Relaxed structures from a DFT study of La in place of Hf paired with a vacancy of O at the 180° domain wall on (100) in polar orthorhombic (Pca21) HfO2

They can include metastable forms and reference structures, such as a clean host or a free molecule. Learned potentials proposed many of the starting structures, and made any amorphous part.

The defect with the wall at one place (Hf63LaO127, charge +1), relaxed in r2SCAN+rVV10:
191
Lattice="5.0433 5.0175 0 -5.0433 5.0175 0 0.0001 -0.3324 41.897" pbc="T T T"
O -1.266 3.906 0.129
O 3.777 3.906 0.127
O -3.826 6.092 0.51
O 1.217 6.093 0.51
Hf -0.2 2.423 1.156
Hf -0.2 7.441 1.156
Hf -2.679 4.74 1.491
Hf 2.364 4.74 1.491
O -1.013 5.825 2.106
O 4.03 5.825 2.106
O 1.09 3.37 2.507
O 1.09 8.387 2.507
O -1.441 3.397 2.734
O -1.441 8.414 2.733
O -3.464 5.748 3.211
O 1.579 5.748 3.211
Hf -0.187 4.747 3.769
Hf -0.187 9.764 3.769
Hf 2.346 2.384 4.098
Hf 2.346 7.402 4.099
O -0.905 1.394 4.665
O -0.905 6.412 4.665
O 1.085 3.748 5.139
O 1.085 8.765 5.139
O -1.434 3.752 5.341
O 3.609 3.752 5.341
O -3.409 6.406 5.848
O 1.634 6.406 5.848
Hf -0.179 2.378 6.382
Hf -0.179 7.396 6.382
Hf -2.697 4.717 6.71
Hf 2.346 4.716 6.71
O -0.879 5.698 7.259
O 4.164 5.698 7.259
O 1.096 3.339 7.764
O 1.096 8.357 7.764
O -1.428 3.337 7.955
O -1.428 8.354 7.955
O -3.403 5.689 8.469
O 1.64 5.689 8.468
Hf -0.169 4.694 8.99
Hf -0.169 9.711 8.99
Hf 2.349 2.361 9.321
Hf 2.349 7.379 9.321
O -0.888 1.354 9.878
O -0.889 6.371 9.879
O 1.09 3.71 10.38
O 1.09 8.728 10.38
O -1.425 3.709 10.583
O 3.618 3.709 10.582
O -3.412 6.364 11.063
O 1.631 6.364 11.062
Hf -0.17 2.322 11.603
Hf -0.169 7.339 11.603
Hf -2.701 4.685 11.933
Hf 2.342 4.686 11.932
O -0.928 5.683 12.527
O 4.117 5.681 12.524
O 1.101 3.311 12.983
O 1.101 8.328 12.983
O -1.418 3.29 13.212
O -1.418 8.307 13.211
O -3.517 5.724 13.625
O 1.525 5.725 13.622
Hf -0.136 4.639 14.215
Hf -0.137 9.656 14.215
Hf 2.351 2.314 14.542
Hf 2.351 7.329 14.543
O -1.287 5.968 15.235
O 3.753 5.963 15.228
O -3.776 3.766 15.591
O 1.268 3.767 15.591
O -1.23 3.497 15.82
O -1.234 8.511 15.822
O 1.336 1.309 16.206
O 1.333 6.323 16.202
Hf -2.316 4.956 16.818
Hf 2.727 4.956 16.823
Hf 0.161 7.642 17.149
Hf 0.168 2.631 17.153
O -1.485 1.536 17.803
O -1.478 6.536 17.829
O -3.588 3.962 18.199
O 1.452 3.968 18.205
O -1.072 3.963 18.429
O 3.977 3.96 18.424
O 0.964 1.577 18.907
O 0.961 6.602 18.905
Hf -2.313 2.582 19.422
Hf 2.733 2.576 19.437
Hf -4.82 4.922 19.758
Hf 0.195 4.941 19.768
O 3.476 5.931 20.347
O -1.589 5.944 20.428
O -3.575 3.556 20.838
O 1.455 3.562 20.835
O -1.061 3.543 21.022
O -1.059 8.542 21.009
O 0.931 5.905 21.533
O 0.913 0.88 21.555
Hf 2.749 4.943 21.984
Hf -2.319 4.883 22.075
Hf 0.17 2.546 22.373
Hf 0.208 7.574 22.397
O -1.613 1.601 22.945
O -1.593 6.521 23.143
O 1.482 3.927 23.442
O -3.593 3.896 23.454
O 3.965 3.981 23.528
O -1.056 3.974 23.633
O 0.954 1.56 24.18
O 0.839 6.562 24.155
Hf 2.684 2.737 24.572
Hf -2.366 2.549 24.701
Hf 0.316 4.783 24.991
Hf -4.923 4.882 25.009
O 3.171 5.742 25.48
O -3.679 3.492 26.03
O -1.048 3.522 26.1
O 1.46 3.473 26.118
O -1.103 8.419 26.133
O 0.525 0.849 26.731
O 0.528 5.801 26.758
Hf 2.709 4.842 27.365
La -2.386 4.969 27.483
Hf 0.097 2.559 27.69
Hf 0.187 7.577 27.689
O -1.844 1.642 28.085
O -1.666 6.911 28.157
O 1.422 3.931 28.723
O 3.977 4.088 28.837
O -3.67 3.813 28.883
O -1.035 3.737 29.042
O 0.927 1.491 29.323
O 0.806 6.513 29.412
Hf -2.403 2.483 30.029
Hf 2.707 2.594 29.974
Hf 0.16 4.845 30.349
Hf -4.844 4.872 30.343
O -1.707 5.827 30.741
O 3.392 5.824 30.814
O -3.62 3.468 31.412
O 1.417 3.474 31.358
O -1.083 8.499 31.499
O -1.108 3.504 31.587
O 0.869 0.838 32.046
O 0.878 5.84 32.055
Hf 2.696 4.838 32.607
Hf -2.359 4.85 32.611
Hf 0.163 2.519 32.954
Hf 0.18 7.53 32.954
O -1.656 1.516 33.444
O -1.647 6.548 33.423
O -3.607 3.887 33.989
O 1.434 3.881 33.974
O 3.954 3.869 34.142
O -1.094 3.865 34.173
O 0.877 1.514 34.666
O 0.872 6.535 34.668
Hf -2.344 2.495 35.23
Hf 2.7 2.494 35.219
Hf -4.86 4.83 35.556
Hf 0.181 4.83 35.557
O -1.638 5.819 36.065
O 3.409 5.816 36.069
O -3.605 3.452 36.591
O 1.439 3.451 36.584
O -1.081 3.465 36.789
O -1.08 8.479 36.777
O 0.906 0.796 37.257
O 0.908 5.814 37.258
Hf -2.343 4.825 37.839
Hf 2.701 4.822 37.836
Hf 0.19 2.461 38.169
Hf 0.191 7.479 38.168
O -1.578 1.462 38.708
O -1.578 6.482 38.706
O -3.599 3.815 39.193
O 1.444 3.815 39.191
O -1.087 3.838 39.418
O 3.957 3.839 39.414
O 1.018 1.383 39.814
O 1.016 6.402 39.814
Hf -2.362 2.471 40.445
Hf 2.682 2.471 40.444
Hf -4.84 4.786 40.781
Hf 0.203 4.787 40.781
O -1.212 1.119 41.409
O -1.213 6.137 41.409
O 1.271 3.304 41.796
O 1.271 8.321 41.797

The defect with the wall at one place (Hf63LaO127, charge +1), relaxed in r2SCAN+rVV10:
191
Lattice="5.0433 5.0175 0 -5.0433 5.0175 0 0.0001 -0.3324 41.897" pbc="T T T"
O -1.292 3.885 0.102
O 3.751 3.884 0.102
O -3.855 6.076 0.483
O 1.188 6.076 0.483
Hf -0.21 2.423 1.107
Hf -0.21 7.441 1.108
Hf -2.692 4.748 1.436
Hf 2.351 4.747 1.436
O -1.042 5.847 2.085
O 4.001 5.846 2.084
O 1.064 3.406 2.481
O 1.065 8.424 2.48
O -1.459 3.42 2.704
O -1.459 8.437 2.706
O -3.484 5.788 3.183
O 1.558 5.788 3.183
Hf -0.218 4.8 3.713
Hf 4.826 4.802 3.714
Hf 2.309 2.438 4.043
Hf 2.312 7.453 4.043
O -0.931 1.458 4.634
O -0.936 6.469 4.638
O 1.052 3.817 5.111
O 1.054 8.833 5.107
O -1.471 3.832 5.301
O 3.57 3.828 5.302
O -3.446 6.492 5.823
O 1.595 6.488 5.822
Hf -0.216 2.468 6.324
Hf -0.218 7.483 6.317
Hf -2.735 4.802 6.648
Hf 2.304 4.796 6.654
O -0.931 5.806 7.236
O 4.119 5.791 7.213
O 1.045 3.448 7.74
O 1.041 8.472 7.727
O -1.477 3.436 7.902
O -1.473 8.446 7.913
O -3.441 5.798 8.444
O 1.598 5.806 8.438
Hf -0.223 4.823 8.93
Hf 4.821 4.817 8.915
Hf 2.275 7.522 9.249
Hf 2.3 2.481 9.272
O -0.95 1.496 9.805
O -0.926 6.498 9.886
O 1.03 8.879 10.342
O 1.043 3.856 10.352
O -1.49 3.894 10.499
O 3.564 3.863 10.511
O 1.596 6.539 11.044
O 1.59 1.515 11.059
Hf -0.257 2.462 11.475
Hf -0.221 7.538 11.557
Hf -2.762 4.837 11.896
Hf 2.332 4.868 11.852
O 4.143 5.795 12.414
O -0.986 5.924 12.637
O 1.007 3.467 12.937
O 1.046 8.513 12.923
O -1.479 3.399 13.025
O 3.546 3.478 13.145
O 1.543 5.843 13.621
O -3.409 5.826 13.719
Hf -0.188 4.681 14.047
Hf 4.842 4.809 14.186
Hf 2.169 2.64 14.483
Hf 2.329 7.481 14.515
O -0.966 1.414 15.077
O 1.103 4.079 15.549
O 0.996 8.767 15.493
O -1.36 3.855 15.556
O 3.61 3.53 15.747
O 1.535 1.759 16.17
O 1.728 6.62 16.338
Hf -0.201 2.563 16.861
Hf -0.026 7.635 17.051
Hf 2.402 4.864 17.2
La -2.717 4.958 17.157
O -0.736 0.759 17.638
O -0.577 5.85 17.587
O 1.13 3.529 18.191
O 3.624 3.529 18.442
O -1.327 3.449 18.474
O 1.073 8.439 18.472
O 1.818 5.827 18.957
O -3.472 5.963 19.103
Hf -0.085 4.883 19.493
Hf 4.872 4.908 19.581
Hf -2.644 2.564 19.918
Hf 2.378 2.574 19.881
O -0.821 6.593 20.299
O -0.851 1.571 20.416
O 1.118 3.953 20.877
O -3.924 3.979 20.953
O -1.395 3.944 21.071
O 3.64 3.927 21.096
O 1.652 6.597 21.583
O 1.713 1.642 21.651
Hf -0.135 2.596 22.163
Hf -0.143 7.605 22.154
Hf -2.669 4.927 22.485
Hf 2.382 4.923 22.494
O -0.858 0.907 23.002
O -0.845 5.915 22.984
O 1.115 3.576 23.515
O 1.111 8.569 23.523
O -1.402 3.575 23.708
O 3.639 3.573 23.712
O -3.39 5.925 24.194
O 1.659 5.935 24.182
Hf -0.148 4.96 24.764
Hf 4.893 4.953 24.77
Hf -2.683 2.596 25.096
Hf 2.36 2.59 25.095
O -0.909 1.6 25.64
O -0.909 6.62 25.635
O -3.929 3.97 26.119
O 1.114 3.969 26.11
O -1.405 3.988 26.337
O 3.637 3.984 26.34
O 1.533 1.55 26.737
O 1.529 6.563 26.732
Hf -0.126 2.639 27.373
Hf -0.125 7.655 27.376
Hf -2.688 4.965 27.701
Hf 2.356 4.966 27.699
O -1.293 1.315 28.341
O -1.291 6.331 28.342
O 1.267 3.512 28.714
O 1.267 8.528 28.716
O -1.236 3.775 28.944
O 3.808 3.775 28.944
O -3.721 5.975 29.308
O 1.323 5.975 29.307
Hf -2.323 2.323 29.976
Hf -2.324 7.341 29.975
Hf -4.883 4.651 30.3
Hf 0.16 4.651 30.299
O -1.498 5.74 30.919
O 3.546 5.74 30.919
O 1.438 3.3 31.316
O 1.438 8.317 31.317
O -1.082 3.322 31.548
O -1.082 8.339 31.548
O -4.095 5.691 32.008
O 0.949 5.691 32.007
Hf -2.327 4.694 32.581
Hf 2.716 4.694 32.581
Hf 0.183 2.327 32.907
Hf 0.183 7.345 32.907
O -1.613 1.349 33.475
O -1.613 6.367 33.475
O -3.61 3.714 33.941
O 1.433 3.714 33.94
O -1.085 3.717 34.149
O 3.958 3.717 34.149
O 0.903 1.358 34.645
O 0.903 6.375 34.645
Hf -2.344 2.367 35.19
Hf -2.344 7.384 35.19
Hf -4.867 4.697 35.513
Hf 0.176 4.697 35.513
O -1.622 5.706 36.071
O 3.421 5.706 36.071
O -3.612 3.347 36.562
O 1.431 3.347 36.562
O -1.095 3.349 36.77
O -1.095 8.367 36.77
O 0.899 0.696 37.242
O 0.899 5.714 37.242
Hf -2.35 4.735 37.796
Hf 2.693 4.735 37.796
Hf 0.18 2.368 38.123
Hf 0.18 7.386 38.123
O -1.591 1.374 38.707
O -1.592 6.391 38.707
O -3.623 3.742 39.164
O 1.421 3.743 39.164
O -1.104 3.764 39.394
O 3.939 3.764 39.394
O 1 1.325 39.8
O 0.999 6.343 39.8
Hf -2.385 2.415 40.403
Hf 2.658 2.415 40.403
Hf -4.872 4.741 40.729
Hf 0.171 4.741 40.729
O -1.232 1.085 41.404
O -1.232 6.103 41.404
O 1.251 3.283 41.769
O 1.251 8.301 41.769

The defect with the wall at one place (Hf63LaO127, charge +1), relaxed in r2SCAN+rVV10:
191
Lattice="5.0433 5.0175 0 -5.0433 5.0175 0 0.0001 -0.3324 41.897" pbc="T T T"
O -1.253 3.906 0.123
O 3.79 3.906 0.123
O -3.813 6.091 0.507
O 1.23 6.09 0.507
Hf -0.182 2.425 1.14
Hf -0.182 7.443 1.14
Hf -2.66 4.743 1.475
Hf 2.384 4.743 1.475
O -0.995 5.831 2.109
O 4.048 5.83 2.109
O 1.111 3.374 2.502
O 1.111 8.392 2.502
O -1.419 3.4 2.731
O -1.419 8.418 2.731
O -3.442 5.752 3.212
O 1.601 5.752 3.212
Hf -0.163 4.752 3.755
Hf -0.163 9.769 3.755
Hf 2.372 2.388 4.085
Hf 2.372 7.406 4.085
O -0.88 1.396 4.669
O -0.88 6.413 4.669
O 1.113 3.75 5.137
O 1.113 8.768 5.137
O -1.406 3.758 5.341
O 3.638 3.758 5.34
O -3.379 6.411 5.853
O 1.664 6.411 5.852
Hf -0.148 2.383 6.37
Hf -0.148 7.401 6.371
Hf -2.666 4.721 6.701
Hf 2.378 4.721 6.7
O -0.847 5.706 7.267
O 4.196 5.705 7.265
O 1.129 3.347 7.766
O 1.129 8.365 7.766
O -1.395 3.341 7.956
O -1.395 8.357 7.956
O -3.367 5.695 8.476
O 1.676 5.695 8.474
Hf -0.132 4.7 8.98
Hf -0.134 9.72 8.981
Hf 2.385 2.369 9.314
Hf 2.387 7.384 9.316
O -0.847 1.364 9.886
O -0.854 6.372 9.892
O 1.13 3.716 10.386
O 1.131 8.735 10.385
O -1.383 3.725 10.585
O 3.659 3.722 10.578
O -3.365 6.377 11.081
O 1.672 6.37 11.073
Hf -0.127 2.336 11.599
Hf -0.131 7.352 11.588
Hf -2.653 4.695 11.929
Hf 2.384 4.687 11.931
O 4.174 5.691 12.536
O -0.883 5.711 12.568
O 1.145 3.311 12.996
O 1.15 8.326 12.984
O -1.367 3.307 13.205
O -1.374 8.309 13.199
O 1.601 5.71 13.642
O -3.434 5.7 13.665
Hf -0.098 4.658 14.224
Hf -0.093 9.648 14.201
Hf 2.392 7.354 14.527
Hf 2.407 2.313 14.553
O 3.869 6.004 15.264
O -1.172 6.004 15.373
O -3.765 3.764 15.595
O 1.277 3.756 15.584
O -1.234 3.498 15.796
O -1.223 8.506 15.784
O 1.45 1.34 16.246
O 1.409 6.344 16.165
Hf 2.764 4.963 16.759
Hf -2.312 4.908 16.863
Hf 0.123 2.556 17.109
Hf 0.152 7.56 17.143
O -1.451 1.483 17.828
O -1.469 6.409 18.128
O -3.615 3.907 18.166
O 1.465 3.935 18.164
O 3.952 3.941 18.296
O -1.057 3.917 18.371
O 0.953 6.526 18.809
O 0.99 1.546 18.917
Hf 2.646 2.748 19.347
Hf -2.376 2.56 19.448
Hf 0.268 4.833 19.705
Hf -4.967 4.927 19.751
O 3.157 5.771 20.273
O 1.318 8.532 20.748
O -1.087 3.549 20.849
O 1.409 3.532 20.851
O -1.15 8.456 20.909
O 0.51 0.892 21.472
O 0.439 5.858 21.457
Hf 2.677 4.865 22.123
La -2.421 4.997 22.214
Hf 0.057 2.593 22.436
Hf 0.142 7.612 22.436
O 3.17 6.685 22.841
O -1.704 6.932 22.921
O 1.378 3.96 23.466
O -3.707 3.845 23.628
O 3.938 4.115 23.596
O -1.076 3.774 23.792
O 0.885 1.525 24.079
O 0.775 6.536 24.15
Hf 2.667 2.62 24.729
Hf -2.439 2.516 24.777
Hf -4.879 4.905 25.095
Hf 0.122 4.878 25.1
O -1.74 5.861 25.502
O 3.358 5.858 25.568
O 1.382 3.51 26.111
O -3.653 3.501 26.163
O -1.141 3.535 26.34
O -1.118 8.53 26.253
O 0.835 0.87 26.803
O 0.843 5.874 26.808
Hf -2.39 4.883 27.365
Hf 2.665 4.873 27.359
Hf 0.131 2.554 27.709
Hf 0.148 7.566 27.708
O -1.69 1.553 28.195
O -1.682 6.584 28.176
O -3.635 3.92 28.747
O 1.406 3.914 28.732
O -1.12 3.902 28.925
O 3.927 3.907 28.893
O 0.84 1.552 29.431
O 0.835 6.572 29.432
Hf -2.37 2.528 29.981
Hf 2.673 2.527 29.97
Hf -4.889 4.865 30.316
Hf 0.152 4.865 30.316
O -1.68 5.841 30.81
O 3.366 5.838 30.813
O 1.414 3.481 31.347
O -3.63 3.481 31.354
O -1.104 3.489 31.529
O -1.104 8.503 31.517
O 0.855 0.815 32.047
O 0.856 5.833 32.048
Hf -2.364 4.844 32.589
Hf 2.681 4.841 32.586
Hf 0.161 2.51 32.926
Hf 0.161 7.528 32.925
O -1.659 1.519 33.432
O -1.659 6.538 33.431
O -3.618 3.871 33.966
O 1.425 3.87 33.964
O -1.1 3.865 34.147
O 3.944 3.866 34.143
O 0.869 1.511 34.657
O 0.867 6.529 34.657
Hf -2.35 2.489 35.202
Hf 2.693 2.49 35.202
Hf -4.866 4.825 35.534
Hf 0.177 4.825 35.534
O -1.638 5.816 36.061
O 3.405 5.815 36.061
O -3.607 3.452 36.576
O 1.436 3.452 36.575
O -1.083 3.458 36.776
O -1.083 8.476 36.775
O 0.906 0.793 37.25
O 0.906 5.81 37.25
Hf -2.342 4.823 37.817
Hf 2.701 4.823 37.817
Hf 0.194 2.461 38.148
Hf 0.194 7.478 38.148
O -1.572 1.458 38.704
O -1.571 6.475 38.704
O -3.593 3.81 39.183
O 1.451 3.81 39.183
O -1.08 3.837 39.411
O 3.963 3.837 39.41
O 1.024 1.382 39.809
O 1.024 6.4 39.809
Hf -2.352 2.466 40.428
Hf 2.691 2.466 40.427
Hf -4.831 4.784 40.763
Hf 0.213 4.784 40.763
O -1.201 1.118 41.409
O -1.201 6.135 41.409
O 1.284 3.304 41.79
O 1.284 8.322 41.79

The defect with the wall at one place (Hf63LaO127, charge +1), relaxed in r2SCAN+rVV10:
191
Lattice="5.0433 5.0175 0 -5.0433 5.0175 0 0.0001 -0.3324 41.897" pbc="T T T"
O -1.248 3.893 0.126
O 3.795 3.893 0.126
O -3.808 6.085 0.497
O 1.236 6.085 0.497
Hf -0.159 2.434 1.141
Hf -0.159 7.451 1.141
Hf -2.638 4.76 1.471
Hf 2.405 4.76 1.471
O -0.98 5.851 2.114
O 4.063 5.851 2.114
O 1.13 3.406 2.501
O 1.13 8.424 2.5
O -1.394 3.428 2.738
O -1.394 8.446 2.738
O -3.418 5.792 3.21
O 1.625 5.792 3.21
Hf -0.14 4.793 3.757
Hf -0.14 9.81 3.757
Hf 2.397 2.427 4.089
Hf 2.397 7.445 4.089
O -0.847 1.447 4.676
O -0.848 6.464 4.676
O 1.145 3.806 5.141
O 1.145 8.823 5.139
O -1.377 3.814 5.346
O 3.666 3.814 5.347
O -3.349 6.472 5.864
O 1.695 6.471 5.863
Hf -0.113 2.455 6.375
Hf -0.112 7.472 6.376
Hf -2.626 4.788 6.709
Hf 2.416 4.787 6.709
O -0.81 0.762 7.272
O -0.809 5.78 7.274
O 1.163 3.429 7.781
O 1.164 8.448 7.776
O -1.356 3.422 7.963
O -1.356 8.439 7.965
O -3.316 5.782 8.495
O 1.727 5.779 8.494
Hf -0.094 4.797 8.99
Hf -0.093 9.817 8.988
Hf 2.429 2.463 9.329
Hf 2.432 7.477 9.328
O -0.782 1.478 9.891
O -0.79 6.49 9.893
O -3.863 3.828 10.395
O 1.178 3.83 10.411
O -1.341 3.839 10.581
O 3.702 3.836 10.584
O -3.3 6.504 11.121
O 1.744 6.495 11.114
Hf -0.077 2.464 11.609
Hf -0.075 7.487 11.597
Hf -2.595 4.812 11.94
Hf 2.447 4.798 11.952
O -0.777 0.772 12.519
O -0.779 5.809 12.528
O 1.199 3.431 13.047
O 1.192 8.474 12.999
O -1.313 3.434 13.183
O -1.323 8.429 13.217
O 1.732 5.802 13.716
O -3.266 5.791 13.757
Hf -0.066 4.812 14.207
Hf -0.057 9.808 14.235
Hf -2.6 2.494 14.523
Hf 2.472 2.472 14.597
O -0.775 1.464 15.159
O -0.781 6.438 15.255
O -3.847 3.814 15.605
O 1.207 3.863 15.669
O 3.751 3.83 15.816
O -1.331 3.879 15.789
O 1.85 6.536 16.276
O -3.373 6.483 16.391
Hf -0.091 2.482 16.8
Hf 0.025 7.419 16.926
Hf 2.509 4.829 17.147
Hf -2.56 4.824 17.177
O -0.887 1.024 18.03
O -1.183 6.138 18.097
O 1.25 8.565 18.18
O 1.328 3.357 18.251
O -1.231 3.565 18.311
O -1.213 8.609 18.326
O 1.262 5.91 18.55
O -3.238 5.63 19.406
Hf 2.561 7.302 19.47
Hf -2.364 7.413 19.47
Hf 0.127 4.515 19.615
Hf -0.044 9.737 19.708
O 3.051 5.534 20.305
O 1.243 8.136 20.75
O -1.137 3.196 20.794
O 1.356 3.316 20.863
O -1.169 8.304 20.922
O -0.052 5.701 21.194
O 0.288 0.591 21.521
Hf 2.707 4.611 22.142
La -2.498 4.775 22.05
Hf -0.003 2.362 22.43
Hf 0.047 7.37 22.426
O 3.079 6.456 22.849
O -1.866 6.738 22.862
O 1.324 3.791 23.445
O -3.757 3.655 23.583
O 3.907 3.844 23.616
O -1.139 3.588 23.726
O 0.793 1.352 24.092
O 0.683 6.32 24.083
Hf -2.497 2.34 24.731
Hf 2.598 2.405 24.716
Hf -4.922 4.704 25.077
Hf 0.062 4.665 25.067
O -1.793 5.666 25.481
O 3.3 5.67 25.531
O 1.331 3.324 26.092
O 1.341 8.331 26.138
O -1.173 8.349 26.242
O -1.193 3.346 26.301
O 0.787 0.686 26.788
O 0.785 5.699 26.765
Hf -2.432 4.711 27.343
Hf 2.617 4.712 27.326
Hf 0.088 2.381 27.685
Hf 0.1 7.394 27.684
O -1.729 6.415 28.157
O 3.306 6.408 28.172
O -3.68 3.76 28.724
O 1.361 3.757 28.706
O -1.159 3.744 28.899
O 3.886 3.748 28.875
O 0.801 1.402 29.412
O 0.8 6.417 29.407
Hf 2.631 2.387 29.949
Hf -2.413 2.385 29.959
Hf -4.93 4.718 30.295
Hf 0.113 4.718 30.296
O -1.712 5.707 30.79
O 3.333 5.703 30.793
O 1.381 3.352 31.329
O 1.38 8.369 31.335
O -1.141 3.358 31.512
O -1.141 8.373 31.504
O 0.819 0.69 32.028
O 0.82 5.708 32.027
Hf -2.394 4.73 32.57
Hf 2.651 4.728 32.569
Hf 0.133 2.391 32.91
Hf 0.133 7.409 32.909
O -1.689 6.426 33.418
O 3.354 6.425 33.418
O -3.646 3.765 33.949
O 1.397 3.764 33.947
O -1.123 3.761 34.135
O 3.92 3.761 34.132
O 0.848 1.411 34.643
O 0.848 6.429 34.643
Hf -2.376 2.4 35.188
Hf 2.667 2.4 35.188
Hf -4.889 4.732 35.522
Hf 0.154 4.732 35.522
O -1.653 5.736 36.051
O 3.391 5.736 36.051
O -3.623 3.376 36.565
O 1.421 3.376 36.564
O -1.103 3.382 36.772
O -1.103 8.399 36.771
O 0.889 0.722 37.239
O 0.889 5.74 37.239
Hf -2.355 4.762 37.809
Hf 2.689 4.762 37.808
Hf 0.184 2.397 38.14
Hf 0.184 7.415 38.14
O -1.581 1.395 38.705
O -1.581 6.413 38.705
O -3.605 3.759 39.173
O 1.439 3.759 39.173
O -1.087 3.783 39.41
O 3.957 3.783 39.41
O 1.021 1.34 39.803
O 1.021 6.357 39.803
Hf -2.36 2.426 40.427
Hf 2.683 2.426 40.427
Hf -4.841 4.753 40.756
Hf 0.202 4.753 40.756
O -1.195 1.101 41.419
O -1.195 6.119 41.419
O 1.292 3.296 41.785
O 1.292 8.313 41.784

The defect with the wall at one place (Hf63LaO127, charge +1), relaxed in r2SCAN+rVV10:
191
Lattice="5.0433 5.0175 0 -5.0433 5.0175 0 0.0001 -0.3324 41.897" pbc="T T T"
O -1.254 3.909 0.124
O 3.789 3.909 0.124
O -3.814 6.1 0.496
O 1.23 6.1 0.496
Hf -0.166 2.449 1.14
Hf -0.166 7.467 1.14
Hf -2.646 4.775 1.469
Hf 2.398 4.775 1.47
O -0.988 5.867 2.111
O 4.056 5.867 2.111
O 1.122 3.422 2.5
O 1.122 8.44 2.499
O -1.403 3.444 2.736
O -1.403 8.461 2.736
O -3.427 5.808 3.208
O 1.616 5.808 3.208
Hf -0.15 4.81 3.756
Hf -0.15 9.827 3.756
Hf 2.387 2.444 4.087
Hf 2.386 7.462 4.087
O -0.858 1.464 4.673
O -0.858 6.481 4.673
O 1.134 3.823 5.139
O 1.134 8.84 5.138
O -1.389 3.831 5.344
O 3.654 3.831 5.345
O -3.361 6.489 5.861
O 1.683 6.489 5.86
Hf -0.125 2.472 6.373
Hf -0.124 7.489 6.374
Hf -2.64 4.804 6.707
Hf 2.403 4.804 6.707
O -0.824 0.78 7.269
O -0.823 5.797 7.271
O 1.149 3.446 7.778
O 1.15 8.465 7.774
O -1.37 3.439 7.96
O -1.37 8.457 7.962
O -3.33 5.799 8.492
O 1.712 5.797 8.491
Hf -0.109 4.815 8.987
Hf -0.108 9.835 8.986
Hf 2.413 2.481 9.325
Hf 2.416 7.495 9.325
O -0.799 1.496 9.887
O -0.806 6.509 9.889
O -3.88 3.847 10.393
O 1.162 3.849 10.407
O -1.358 3.857 10.578
O 3.685 3.855 10.58
O -3.318 6.522 11.116
O 1.726 6.514 11.111
Hf -0.094 2.484 11.605
Hf -0.093 7.505 11.594
Hf -2.613 4.829 11.936
Hf 2.427 4.817 11.948
O -0.796 0.793 12.514
O -0.798 5.826 12.523
O 1.179 3.453 13.04
O 1.173 8.491 12.999
O -1.333 3.453 13.185
O -1.343 8.451 13.211
O -3.293 5.814 13.746
O 1.716 5.822 13.715
Hf -0.085 4.832 14.208
Hf -0.078 9.832 14.225
Hf -2.621 2.514 14.529
Hf 2.449 2.489 14.587
O -0.803 1.479 15.161
O -0.807 6.463 15.235
O -3.863 3.848 15.604
O 1.19 3.88 15.662
O -1.347 3.898 15.794
O 3.733 3.852 15.808
O 1.798 6.554 16.28
O -3.379 6.502 16.383
Hf -0.105 2.501 16.799
Hf -0.019 7.481 16.892
Hf 2.48 4.856 17.143
Hf -2.578 4.847 17.195
O -0.898 1.041 18.018
O -1.149 6.154 18.093
O 1.309 3.355 18.242
O 1.232 8.558 18.18
O -1.246 3.582 18.314
O -1.238 8.639 18.321
O 1.319 5.88 18.602
O -3.237 5.645 19.339
Hf 2.573 7.311 19.477
Hf -2.366 7.432 19.463
Hf 0.119 4.533 19.608
Hf -0.037 9.751 19.706
O 3.113 5.571 20.337
O -1.12 3.208 20.801
O 1.259 8.155 20.756
O 1.373 3.351 20.853
O -1.156 8.319 20.916
O -0.053 5.718 21.192
O 0.356 0.627 21.5
Hf 2.718 4.62 22.143
La -2.475 4.784 22.061
Hf 0.017 2.374 22.429
Hf 0.056 7.384 22.423
O 3.111 6.46 22.859
O -1.863 6.761 22.857
O 1.334 3.801 23.446
O -3.743 3.663 23.585
O 3.922 3.859 23.614
O -1.125 3.598 23.731
O 0.806 1.362 24.095
O 0.697 6.327 24.075
Hf -2.482 2.349 24.732
Hf 2.609 2.416 24.717
Hf -4.909 4.715 25.078
Hf 0.074 4.677 25.069
O -1.781 5.678 25.479
O 3.312 5.68 25.536
O 1.342 3.336 26.093
O 1.353 8.342 26.139
O -1.161 8.359 26.241
O -1.182 3.358 26.303
O 0.798 0.697 26.79
O 0.795 5.712 26.765
Hf -2.421 4.722 27.343
Hf 2.628 4.723 27.327
Hf 0.097 2.392 27.686
Hf 0.11 7.406 27.684
O -1.72 6.428 28.157
O 3.315 6.42 28.174
O -3.671 3.773 28.724
O 1.369 3.769 28.706
O -1.151 3.756 28.899
O 3.895 3.76 28.875
O 0.809 1.415 29.413
O 0.808 6.429 29.408
Hf 2.638 2.4 29.949
Hf -2.406 2.398 29.96
Hf -4.923 4.731 30.295
Hf 0.12 4.731 30.296
O -1.706 5.719 30.79
O 3.339 5.716 30.794
O 1.387 3.365 31.329
O 1.386 8.382 31.335
O -1.136 3.372 31.512
O -1.135 8.386 31.503
O 0.824 0.703 32.029
O 0.825 5.721 32.028
Hf -2.389 4.743 32.57
Hf 2.656 4.741 32.569
Hf 0.137 2.404 32.909
Hf 0.137 7.422 32.909
O -1.686 1.421 33.418
O -1.686 6.44 33.418
O -3.643 3.779 33.949
O 1.4 3.779 33.947
O -1.12 3.775 34.134
O 3.923 3.775 34.131
O 0.851 1.425 34.643
O 0.85 6.443 34.643
Hf -2.374 2.414 35.188
Hf 2.669 2.415 35.188
Hf -4.888 4.747 35.522
Hf 0.155 4.747 35.522
O -1.652 5.75 36.05
O 3.392 5.749 36.05
O -3.622 3.39 36.564
O 1.421 3.39 36.563
O -1.102 3.396 36.77
O -1.102 8.414 36.77
O 0.888 0.737 37.239
O 0.888 5.754 37.239
Hf -2.355 4.776 37.808
Hf 2.688 4.776 37.807
Hf 0.182 2.412 38.139
Hf 0.182 7.429 38.139
O -1.584 1.411 38.704
O -1.584 6.429 38.704
O -3.607 3.775 39.172
O 1.436 3.775 39.172
O -1.089 3.799 39.408
O 3.954 3.799 39.408
O 1.018 1.355 39.802
O 1.018 6.373 39.802
Hf -2.364 2.442 40.426
Hf 2.679 2.442 40.426
Hf -4.845 4.769 40.755
Hf 0.198 4.769 40.755
O -1.199 1.117 41.417
O -1.199 6.135 41.417
O 1.286 3.311 41.783
O 1.286 8.328 41.783
